Relaxed structures: I-42m Cu2ZnGeSe4(101) on F-43m CuI(110)

3 cells of Cu2ZnGeSe4(101) on 4 of CuI(110), with [13-1] along [1-1-1]; the film is strained by +1.5% and −3.8% in the plane and +0.8% along its normal. The learned potential PET-MAD placed the film on the substrate, for up to three pairs of terminations. DFT then relaxed up to 6 Å on each side of the interface, with the rest of the substrate held and the rest of the film rigid, and the same atoms of each slab alone.

The interface (66 Cu, 15 Ge, 36 I, 60 Se and 15 Zn atoms), relaxed in r2SCAN+rVV10:
192
Lattice="8.4643 5.9851 0 -8.4643 5.9851 0 0 0 56" pbc="T T F"
I -6.365 7.417 6.506
I -2.132 7.417 6.506
I 2.1 7.417 6.506
I 6.332 7.417 6.506
Cu -0.018 0.667 7.698
Cu -4.25 6.653 7.698
Cu -0.018 6.653 7.698
Cu 4.214 6.653 7.698
Cu -2.095 2.717 8.689
Cu 2.138 2.717 8.689
Cu -2.094 8.703 8.689
Cu 2.138 8.703 8.689
I -4.219 4.346 8.821
I 0.013 4.346 8.821
I 4.246 4.346 8.821
I 0.013 10.332 8.821
Cu -4.226 5.941 10.822
Cu 0.006 5.941 10.822
Cu 4.238 5.941 10.822
Cu 0.006 11.926 10.822
I -6.344 7.434 10.944
I -2.112 7.434 10.944
I 2.12 7.434 10.944
I 6.353 7.434 10.944
Cu -2.116 2.993 13.018
Cu 2.116 2.993 13.018
I -4.232 4.489 13.018
I 0 4.489 13.018
I 4.232 4.489 13.018
Cu -2.116 8.978 13.018
Cu 2.116 8.978 13.018
I 0 10.474 13.018
Cu 0 0 15.134
I -2.116 1.496 15.134
I 2.116 1.496 15.134
Cu -4.232 5.985 15.134
Cu 0 5.985 15.134
Cu 4.232 5.985 15.134
I -2.116 7.481 15.134
I 2.116 7.481 15.134
Cu -2.116 2.993 17.25
Cu 2.116 2.993 17.25
I -4.232 4.489 17.25
I 0 4.489 17.25
I 4.232 4.489 17.25
Cu -2.116 8.978 17.25
Cu 2.116 8.978 17.25
I 0 10.474 17.25
Cu -4.216 6.033 19.325
Cu 0.01 6.001 19.337
I 2.115 7.487 19.342
Cu 4.219 5.974 19.375
I -6.367 7.463 19.379
I -2.09 7.495 19.352
I 6.348 7.452 19.362
Cu -0.006 11.9 19.443
Cu -2.153 3.06 21.391
I 0.018 4.44 21.376
I 4.303 4.425 21.447
I -4.292 4.514 21.418
Cu 2.066 9.014 21.428
Cu 2.144 2.996 21.482
Cu -2.076 8.867 21.557
I -0.035 10.528 21.678
Cu -0.089 0.493 23.409
I 2.184 7.314 23.393
Cu 4.411 5.98 23.507
I -2.088 7.217 23.515
Cu 0.108 5.808 23.607
I 2.175 1.684 23.737
I -2.223 1.845 23.689
Cu -4.276 5.813 23.672
Se -5.519 4.34 25.244
Se 5.411 4.442 25.238
Se -0.14 4.353 25.473
Cu 7.099 5.887 25.721
Cu 1.46 5.957 25.752
Cu -4.172 5.909 26.113
Zn 1.515 2.877 26.307
Zn 4.212 8.931 26.663
Zn -1.635 9.239 26.736
Se 0.294 0.807 27.013
Se 3.102 6.802 27.127
Se -2.493 6.968 27.184
Cu 4.813 5.04 27.447
Cu -6.408 5.101 27.352
Cu -0.932 5.177 27.523
Se -2.456 3.392 28.246
Se 3.124 3.364 28.169
Se 0.388 9.429 28.173
Ge -1.119 1.476 28.858
Ge -4.008 7.503 28.927
Ge 1.646 7.486 28.894
Se -5.376 5.633 29.449
Se 5.924 5.634 29.449
Se 0.285 5.637 29.488
Cu -1.038 9.857 30.044
Cu -3.888 3.879 30.08
Cu 1.773 3.864 30.062
Se 0.223 2.173 30.732
Se -2.599 8.159 30.732
Se 3.044 8.159 30.732
Zn -6.768 6.305 31.362
Zn -1.125 6.305 31.362
Zn 4.518 6.305 31.362
Se -2.596 4.455 32.004
Se 3.047 4.455 32.004
Se 0.226 10.44 32.004
Cu -1.112 2.716 32.616
Cu -3.934 8.701 32.616
Cu 1.709 8.701 32.616
Se -5.366 6.947 33.293
Se 0.277 6.947 33.293
Se 5.92 6.947 33.293
Ge -3.957 5.109 33.876
Ge 1.685 5.109 33.876
Ge -1.136 11.095 33.876
Se 0.28 3.269 34.453
Se -2.542 9.254 34.453
Se 3.101 9.254 34.453
Cu 1.718 1.517 35.138
Cu -1.104 7.502 35.138
Cu 4.539 7.502 35.138
Se -2.599 5.769 35.749
Se 3.044 5.769 35.749
Se 0.223 11.754 35.749
Zn -1.125 3.915 36.379
Zn 4.518 3.915 36.379
Zn 1.696 9.9 36.379
Se -2.596 2.065 37.021
Se -5.417 8.05 37.021
Se 0.226 8.05 37.021
Cu -3.934 6.312 37.633
Cu 1.709 6.312 37.633
Cu 7.352 6.312 37.633
Se -5.366 4.557 38.31
Se 0.277 4.557 38.31
Se 5.92 4.557 38.31
Ge 1.685 2.72 38.893
Ge -1.136 8.705 38.893
Ge 4.507 8.705 38.893
Se 0.28 0.879 39.471
Se -2.542 6.864 39.471
Se 3.101 6.864 39.471
Cu -6.746 5.112 40.155
Cu -1.104 5.112 40.155
Cu 4.539 5.112 40.155
Se -2.599 3.379 40.766
Se 3.044 3.379 40.766
Se 0.223 9.364 40.766
Zn -1.125 1.526 41.396
Zn -3.947 7.511 41.396
Zn 1.696 7.511 41.396
Se -5.417 5.661 42.038
Se 0.226 5.661 42.038
Se 5.868 5.661 42.038
Cu -3.934 3.922 42.65
Cu 1.709 3.922 42.65
Cu -1.112 9.907 42.65
Se 0.277 2.168 43.327
Se -2.545 8.153 43.327
Se 3.098 8.153 43.327
Ge -6.779 6.316 43.91
Ge -1.136 6.316 43.91
Ge 4.507 6.316 43.91
Se -2.532 4.475 44.502
Se 3.111 4.475 44.502
Se 0.29 10.46 44.502
Cu -1.088 2.712 45.214
Cu -3.909 8.697 45.214
Cu 1.734 8.697 45.214
Se -5.462 6.968 45.791
Se 0.181 6.968 45.791
Se 5.824 6.968 45.791
Zn -3.932 5.189 46.435
Zn 1.711 5.189 46.435
Zn -1.11 11.174 46.435
Se 0.37 3.192 47.047
Se -2.452 9.178 47.047
Se 3.191 9.178 47.047
Cu 1.738 1.343 47.806
Cu -1.083 7.328 47.806
Cu 4.56 7.328 47.806
Ge -1.539 3.574 48.36
Ge 4.104 3.574 48.36
Ge 1.282 9.559 48.36
Se -2.642 5.62 48.492
Se 3.001 5.62 48.492
Se 0.179 11.606 48.492
Se -2.26 1.795 49.503
Se -5.082 7.78 49.503
Se 0.561 7.78 49.503

The strained slab of I-42m Cu2ZnGeSe4(101) alone (30 Cu, 15 Ge, 60 Se and 15 Zn atoms), relaxed in r2SCAN+rVV10:
120
Lattice="8.4643 5.9851 0 -8.4643 5.9851 0 0 0 38.4" pbc="T T F"
Se -5.648 4.447 7.046
Se -0.005 4.447 7.046
Se 5.638 4.448 7.046
Cu -4.161 5.869 7.876
Cu 1.482 5.87 7.876
Cu 7.125 5.87 7.875
Zn -4.401 3.163 8.554
Zn 1.242 3.163 8.555
Zn -1.579 9.149 8.555
Se 0.354 0.897 8.959
Se -2.467 6.881 8.959
Se 3.176 6.882 8.959
Cu -6.413 5.053 9.221
Cu -0.771 5.053 9.221
Cu 4.872 5.053 9.221
Se -2.451 3.425 10.056
Se 3.192 3.425 10.056
Se 0.371 9.411 10.056
Ge -1.157 1.501 10.728
Ge -3.978 7.486 10.728
Ge 1.665 7.486 10.728
Se -5.373 5.646 11.293
Se 0.269 5.646 11.293
Se 5.912 5.646 11.293
Cu -3.88 3.888 11.907
Cu 1.763 3.887 11.907
Cu -1.058 9.873 11.907
Se 0.216 2.188 12.574
Se -2.605 8.173 12.574
Se 3.038 8.173 12.574
Zn -6.774 6.319 13.205
Zn -1.132 6.319 13.205
Zn 4.511 6.319 13.205
Se -2.602 4.469 13.847
Se 3.041 4.469 13.847
Se 0.219 10.454 13.847
Cu -1.119 2.73 14.459
Cu -3.94 8.716 14.459
Cu 1.703 8.716 14.459
Se -5.372 6.961 15.135
Se 0.27 6.961 15.135
Se 5.913 6.961 15.135
Ge -3.964 5.124 15.719
Ge 1.679 5.124 15.719
Ge -1.142 11.109 15.719
Se 0.274 3.283 16.296
Se -2.548 9.268 16.296
Se 3.095 9.268 16.296
Cu 1.712 1.531 16.981
Cu -1.11 7.516 16.981
Cu 4.533 7.516 16.981
Se -2.605 5.783 17.591
Se 3.038 5.783 17.591
Se 0.216 11.768 17.591
Zn -1.131 3.93 18.222
Zn 4.511 3.93 18.222
Zn 1.69 9.915 18.222
Se -2.602 2.08 18.864
Se -5.423 8.065 18.864
Se 0.219 8.065 18.864
Cu -3.94 6.326 19.476
Cu 1.703 6.326 19.476
Cu 7.346 6.326 19.476
Se -5.372 4.572 20.152
Se 0.27 4.572 20.152
Se 5.913 4.572 20.152
Ge 1.679 2.734 20.736
Ge -1.142 8.72 20.736
Ge 4.5 8.72 20.736
Se 0.274 0.894 21.313
Se -2.548 6.879 21.313
Se 3.095 6.879 21.313
Cu -6.753 5.127 21.998
Cu -1.11 5.127 21.998
Cu 4.533 5.127 21.998
Se -2.605 3.394 22.608
Se 3.038 3.394 22.608
Se 0.216 9.379 22.608
Zn -1.132 1.54 23.239
Zn -3.953 7.525 23.239
Zn 1.69 7.525 23.239
Se -5.423 5.675 23.881
Se 0.219 5.675 23.881
Se 5.862 5.675 23.881
Cu -3.94 3.937 24.493
Cu 1.703 3.937 24.493
Cu -1.119 9.922 24.493
Se 0.27 2.182 25.17
Se -2.551 8.167 25.17
Se 3.092 8.167 25.17
Ge -6.785 6.33 25.753
Ge -1.142 6.33 25.753
Ge 4.5 6.33 25.753
Se -2.538 4.489 26.344
Se 3.105 4.489 26.344
Se 0.283 10.475 26.344
Cu -1.094 2.727 27.056
Cu -3.916 8.712 27.056
Cu 1.727 8.712 27.056
Se -5.468 6.982 27.634
Se 0.175 6.982 27.634
Se 5.818 6.982 27.634
Zn -3.938 5.203 28.278
Zn 1.705 5.203 28.278
Zn 7.348 5.203 28.278
Se 0.363 3.207 28.89
Se -2.458 9.192 28.89
Se 3.185 9.192 28.89
Cu 1.732 1.357 29.648
Cu -1.089 7.343 29.648
Cu 4.554 7.343 29.648
Ge -1.545 3.588 30.202
Ge 4.098 3.588 30.202
Ge 1.276 9.573 30.202
Se -2.649 5.635 30.335
Se 2.994 5.635 30.335
Se 0.173 11.62 30.335
Se -2.266 1.809 31.346
Se -5.088 7.794 31.346
Se 0.555 7.794 31.346

The interface (66 Cu, 15 Ge, 36 I, 60 Se and 15 Zn atoms), relaxed in r2SCAN+rVV10:
192
Lattice="8.4643 5.9851 0 -8.4643 5.9851 0 0 0 57.6" pbc="T T F"
I -6.365 7.417 7.165
I -2.132 7.417 7.165
I 2.1 7.417 7.165
I 6.332 7.417 7.165
Cu -0.018 0.667 8.356
Cu -4.25 6.653 8.356
Cu -0.018 6.653 8.356
Cu 4.214 6.653 8.356
Cu -2.095 2.717 9.347
Cu 2.138 2.717 9.347
Cu -2.094 8.703 9.347
Cu 2.138 8.703 9.347
I -4.219 4.346 9.479
I 0.013 4.346 9.479
I 4.246 4.346 9.479
I 0.013 10.332 9.479
Cu -4.226 5.941 11.48
Cu 0.006 5.941 11.48
Cu 4.238 5.941 11.48
Cu 0.006 11.926 11.48
I -6.344 7.434 11.602
I -2.112 7.434 11.602
I 2.12 7.434 11.602
I 6.353 7.434 11.602
Cu -2.116 2.993 13.676
Cu 2.116 2.993 13.676
I -4.232 4.489 13.676
I 0 4.489 13.676
I 4.232 4.489 13.676
Cu -2.116 8.978 13.676
Cu 2.116 8.978 13.676
I 0 10.474 13.676
Cu 0 0 15.792
I -2.116 1.496 15.792
I 2.116 1.496 15.792
Cu -4.232 5.985 15.792
Cu 0 5.985 15.792
Cu 4.232 5.985 15.792
I -2.116 7.481 15.792
I 2.116 7.481 15.792
Cu -2.116 2.993 17.908
Cu 2.116 2.993 17.908
I -4.232 4.489 17.908
I 0 4.489 17.908
I 4.232 4.489 17.908
Cu -2.116 8.978 17.908
Cu 2.116 8.978 17.908
I 0 10.474 17.908
Cu 0.017 6.123 19.919
I 6.382 7.42 19.942
I 2.053 1.468 19.983
I -2.183 7.443 19.978
Cu -4.312 5.949 20.07
Cu 4.261 5.938 20.076
I 2.181 7.5 20.059
Cu 0.005 11.792 20.194
Cu -2.143 3.226 21.813
I 0.039 4.599 22.001
Cu 2.133 3.052 22.067
Cu -2.157 8.871 22.119
I -4.327 4.517 22.221
I 4.266 4.474 22.2
Cu 2.089 8.897 22.267
I -0.045 10.303 22.289
I -1.926 1.701 23.81
I 1.862 1.322 23.906
Cu -0.783 5.468 24.255
I -2.325 7.443 24.289
Cu 4.816 5.897 24.482
I 2.547 7.243 24.458
Cu -4.407 5.977 24.573
Cu 0.935 2.268 26.109
Se 6.173 4.83 26.09
Se 0.098 4.537 26.184
Se -5.286 4.47 26.267
Ge -1.088 0.88 26.731
Ge 1.329 6.507 26.832
Ge -4.306 6.421 27.012
Se -0.009 8.447 27.138
Se -2.828 2.459 27.263
Se 2.987 2.46 27.41
Cu 4.522 4.371 27.692
Cu 1.432 10.158 27.901
Cu -1.393 4.151 28.009
Se 2.943 5.955 28.532
Se -8.32 5.984 28.697
Se -2.65 6.039 28.658
Zn 4.42 7.862 29.22
Zn -1.219 7.99 29.201
Zn 1.556 1.854 29.343
Se 2.876 9.688 29.83
Se -2.804 9.768 29.798
Se 0.071 3.747 29.86
Cu 1.591 5.493 30.432
Cu -4.081 5.424 30.452
Cu 7.179 5.442 30.491
Se 0.153 7.264 31.135
Se -5.45 7.225 31.202
Se 5.802 7.249 31.174
Ge -1.269 3.124 31.732
Ge 4.374 3.124 31.732
Ge 1.552 9.109 31.732
Se -2.674 4.965 32.309
Se 2.968 4.965 32.309
Se 0.147 10.95 32.309
Cu -6.879 6.717 32.994
Cu -1.236 6.717 32.994
Cu 4.406 6.717 32.994
Se 0.09 2.465 33.604
Se -2.732 8.45 33.604
Se 2.911 8.45 33.604
Zn -4.08 4.319 34.235
Zn 1.563 4.319 34.235
Zn -1.258 10.304 34.235
Se -5.55 6.169 34.877
Se 0.093 6.169 34.877
Se 5.736 6.169 34.877
Cu -1.245 1.922 35.489
Cu -4.067 7.907 35.489
Cu 1.576 7.907 35.489
Se -2.678 3.676 36.166
Se 2.965 3.676 36.166
Se 0.144 9.662 36.166
Ge -6.912 5.514 36.749
Ge -1.269 5.514 36.749
Ge 4.374 5.514 36.749
Se 0.147 1.369 37.326
Se -2.675 7.354 37.326
Se 2.968 7.354 37.326
Cu -4.058 3.121 38.011
Cu 1.585 3.121 38.011
Cu -1.237 9.107 38.011
Se -5.553 4.854 38.621
Se 0.09 4.854 38.621
Se 5.732 4.854 38.621
Zn -4.08 6.708 39.252
Zn 1.563 6.708 39.252
Zn 7.206 6.708 39.252
Se -2.729 2.573 39.894
Se 2.914 2.573 39.894
Se 0.093 8.558 39.894
Cu -1.245 4.312 40.506
Cu 4.397 4.312 40.506
Cu 1.576 10.297 40.506
Se -8.321 6.066 41.183
Se -2.678 6.066 41.183
Se 2.965 6.066 41.183
Ge 1.552 1.918 41.766
Ge -1.269 7.903 41.766
Ge 4.374 7.903 41.766
Se 0.147 3.759 42.343
Se -2.675 9.744 42.343
Se 2.968 9.744 42.343
Cu -4.058 5.511 43.028
Cu 1.585 5.511 43.028
Cu 7.228 5.511 43.028
Se -5.553 7.244 43.639
Se 0.09 7.244 43.639
Se 5.732 7.244 43.639
Zn -1.258 3.112 44.269
Zn 4.385 3.113 44.269
Zn 1.563 9.098 44.269
Se -2.729 4.963 44.911
Se 2.914 4.963 44.911
Se 0.093 10.948 44.911
Cu -6.826 6.658 45.59
Cu -1.183 6.658 45.59
Cu 4.46 6.658 45.59
Se 0.147 2.441 46.175
Se -2.674 8.426 46.175
Se 2.969 8.426 46.175
Ge -4.112 4.274 46.748
Ge 1.531 4.274 46.748
Ge -1.29 10.259 46.748
Se -5.388 6.192 47.429
Se 0.254 6.192 47.429
Se 5.897 6.192 47.429
Cu -0.896 1.836 48.255
Cu -3.717 7.821 48.255
Cu 1.925 7.821 48.255
Se -2.599 3.667 48.499
Se 3.044 3.667 48.499
Se 0.222 9.652 48.499
Zn -7.341 5.911 48.919
Zn -1.699 5.911 48.919
Zn 3.944 5.911 48.919
Cu 1.346 2.683 49.601
Cu -1.476 8.668 49.601
Cu 4.167 8.668 49.601
Se -0.107 1.222 50.427
Se -2.929 7.207 50.427
Se 2.714 7.207 50.427

The strained slab of I-42m Cu2ZnGeSe4(101) alone (30 Cu, 15 Ge, 60 Se and 15 Zn atoms), relaxed in r2SCAN+rVV10:
120
Lattice="8.4643 5.9851 0 -8.4643 5.9851 0 0 0 38.4" pbc="T T F"
Se -5.212 4.513 7.091
Se 0.432 4.513 7.09
Se 6.074 4.513 7.091
Se -2.768 2.355 8.08
Se 2.874 2.354 8.08
Se 0.052 8.34 8.08
Ge -4.475 6.293 8.234
Ge 1.167 6.293 8.233
Ge 6.811 6.293 8.234
Cu -1.247 4.071 8.729
Cu 4.395 4.071 8.73
Cu 1.574 10.056 8.729
Se -8.193 5.93 9.53
Se -2.55 5.93 9.53
Se 3.093 5.93 9.53
Zn 1.592 1.956 10.147
Zn -1.229 7.941 10.147
Zn 4.414 7.941 10.147
Se 0.043 3.726 10.761
Se -2.779 9.711 10.761
Se 2.864 9.711 10.761
Cu -4.043 5.451 11.321
Cu 1.6 5.451 11.322
Cu 7.243 5.451 11.322
Se -5.478 7.215 12.059
Se 0.165 7.216 12.059
Se 5.807 7.216 12.059
Ge -1.27 3.08 12.65
Ge -4.092 9.065 12.65
Ge 1.551 9.065 12.65
Se -2.676 4.92 13.227
Se 2.967 4.92 13.227
Se 0.146 10.905 13.227
Cu -6.88 6.672 13.912
Cu -1.238 6.672 13.912
Cu 4.405 6.672 13.912
Se 0.089 2.42 14.523
Se -2.733 8.405 14.523
Se 2.91 8.405 14.523
Zn -4.081 4.274 15.153
Zn 1.562 4.274 15.153
Zn -1.259 10.259 15.153
Se -5.551 6.124 15.795
Se 0.092 6.124 15.795
Se 5.734 6.124 15.795
Cu -1.246 1.878 16.407
Cu -4.068 7.863 16.407
Cu 1.575 7.863 16.407
Se -2.679 3.632 17.084
Se 2.964 3.632 17.084
Se 0.143 9.617 17.084
Ge -6.913 5.469 17.667
Ge -1.27 5.469 17.667
Ge 4.373 5.469 17.667
Se 0.146 1.325 18.244
Se -2.676 7.31 18.244
Se 2.967 7.31 18.244
Cu -4.059 3.077 18.929
Cu 1.584 3.077 18.929
Cu -1.238 9.062 18.929
Se -5.554 4.81 19.54
Se 0.089 4.81 19.54
Se 5.731 4.81 19.54
Zn -4.081 6.663 20.17
Zn 1.562 6.663 20.17
Zn 7.205 6.663 20.17
Se -2.73 2.528 20.812
Se 2.913 2.528 20.812
Se 0.091 8.514 20.812
Cu -1.246 4.267 21.424
Cu 4.396 4.267 21.424
Cu 1.575 10.252 21.424
Se -8.322 6.021 22.101
Se -2.679 6.021 22.101
Se 2.964 6.021 22.101
Ge 1.551 1.874 22.684
Ge -1.27 7.859 22.684
Ge 4.373 7.859 22.684
Se 0.146 3.714 23.261
Se -2.676 9.699 23.261
Se 2.967 9.699 23.261
Cu -4.059 5.466 23.946
Cu 1.584 5.466 23.946
Cu 7.227 5.466 23.946
Se -5.554 7.199 24.557
Se 0.088 7.199 24.557
Se 5.731 7.199 24.557
Zn -1.259 3.068 25.187
Zn -4.081 9.053 25.187
Zn 1.562 9.053 25.187
Se -2.73 4.918 25.829
Se 2.913 4.918 25.829
Se 0.092 10.903 25.829
Cu -6.827 6.613 26.508
Cu -1.184 6.613 26.508
Cu 4.458 6.613 26.508
Se 0.146 2.396 27.093
Se -2.675 8.381 27.093
Se 2.968 8.381 27.093
Ge -4.113 4.23 27.666
Ge 1.53 4.23 27.666
Ge -1.291 10.215 27.666
Se -5.39 6.147 28.347
Se 0.253 6.147 28.347
Se 5.896 6.147 28.347
Cu -0.897 1.791 29.173
Cu -3.719 7.776 29.173
Cu 1.924 7.776 29.173
Se -2.6 3.622 29.417
Se 3.043 3.622 29.417
Se 0.221 9.607 29.417
Zn -7.342 5.867 29.837
Zn -1.7 5.867 29.837
Zn 3.943 5.866 29.837
Cu 1.345 2.639 30.519
Cu -1.477 8.624 30.519
Cu 4.166 8.624 30.519
Se -0.108 1.178 31.345
Se -2.93 7.163 31.345
Se 2.713 7.163 31.345
